Relaxed crystal structures

SrCa3Mg4Si8O24 (P2), relaxed in r2SCAN:
{"group": "P2", "cell": {"a": 5.265, "b": 8.983, "c": 9.769, "beta": 105.57}, "sites": [["Sr", "1a", 0, -0.0009, 0], ["Ca", "1b", 0, 0.8931, 0.5], ["Ca", "1c", 0.5, 0.394, 0], ["Ca", "1d", 0.5, 0.4945, 0.5], ["Mg", "1a", 0, 0.6006, 0], ["Mg", "1b", 0, 0.2866, 0.5], ["Mg", "1c", 0.5, 0.7825, 0], ["Mg", "1d", 0.5, 0.1018, 0.5], ["Si", "2e", 0.1897, 0.2897, 0.2155], ["Si", "2e", 0.1937, 0.6002, 0.7127], ["Si", "2e", 0.3074, 0.7846, 0.2869], ["Si", "2e", 0.3125, 0.1022, 0.7829], ["O", "2e", 0.1046, 0.6758, 0.3514], ["O", "2e", 0.11, 0.2138, 0.8456], ["O", "2e", 0.2038, 0.4436, 0.1379], ["O", "2e", 0.208, 0.4444, 0.6378], ["O", "2e", 0.2248, 0.1072, 0.6128], ["O", "2e", 0.2258, 0.7731, 0.117], ["O", "2e", 0.2771, 0.6059, 0.8831], ["O", "2e", 0.2761, 0.2829, 0.3856], ["O", "2e", 0.2911, 0.942, 0.3597], ["O", "2e", 0.309, 0.945, 0.8569], ["O", "2e", 0.3942, 0.7102, 0.6477], ["O", "2e", 0.3925, 0.1804, 0.1523]]}

Sr2MgTeO6 (C2/m), relaxed in r2SCAN:
{"group": "C2/m", "cell": {"a": 9.694, "b": 5.596, "c": 5.63, "beta": 125.43}, "sites": [["Sr", "4i", 0.2499, 0, 0.7481], ["Mg", "2a", 0, 0, 0], ["Te", "2d", 0, 0.5, 0.5], ["O", "4i", 0.2594, 0, 0.2133], ["O", "8j", 0.024, 0.2584, 0.2842]]}

Ba3SrSb2O9 (P-1), relaxed in r2SCAN:
{"group": "P-1", "cell": {"a": 6.114, "b": 6.118, "c": 15.173, "alpha": 90.17, "beta": 91.99, "gamma": 119.79}, "sites": [["Ba", "2i", 0.0115, 1.005, 0.2498], ["Ba", "2i", 0.3087, 0.6465, 0.9067], ["Ba", "2i", 0.3567, 0.6781, 0.5976], ["Sr", "1a", 0, 0, 0], ["Sr", "1b", 0, 0, 0.5], ["Sb", "2i", 0.3087, 0.6493, 0.344], ["Sb", "2i", 0.3591, 0.6874, 0.1562], ["O", "2i", 0.0542, 0.5641, 0.2346], ["O", "2i", 0.0815, 0.327, 0.3939], ["O", "2i", 0.1761, 0.8421, 0.3981], ["O", "2i", 0.1774, 0.3999, 0.0767], ["O", "2i", 0.2756, 0.908, 0.0906], ["O", "2i", 0.3131, 0.1996, 0.891], ["O", "2i", 0.4151, 0.2602, 0.5713], ["O", "2i", 0.4378, 0.486, 0.2544], ["O", "2i", 0.5151, 0.9468, 0.2612]]}

BaSrAlSbO6 (F-43m), relaxed in r2SCAN:
{"group": "F-43m", "cell": {"a": 7.876}, "sites": [["Sr", "4c", 0.25, 0.25, 0.25], ["Ba", "4d", 0.75, 0.75, 0.75], ["Al", "4a", 0, 0, 0], ["Sb", "4b", 0.5, 0.5, 0.5], ["O", "24f", 0.247, 0, 0]]}

SrZrO3 (Pnma), relaxed in SCAN:
{"group": "Pnma", "cell": {"a": 5.835, "b": 8.191, "c": 5.784}, "sites": [["Sr", "4c", 0.0321, 0.25, 0.4928], ["Zr", "4a", 0, 0, 0], ["O", "4c", 0.4802, 0.25, 0.5758], ["O", "8d", 0.2149, 0.5397, 0.7146]]}
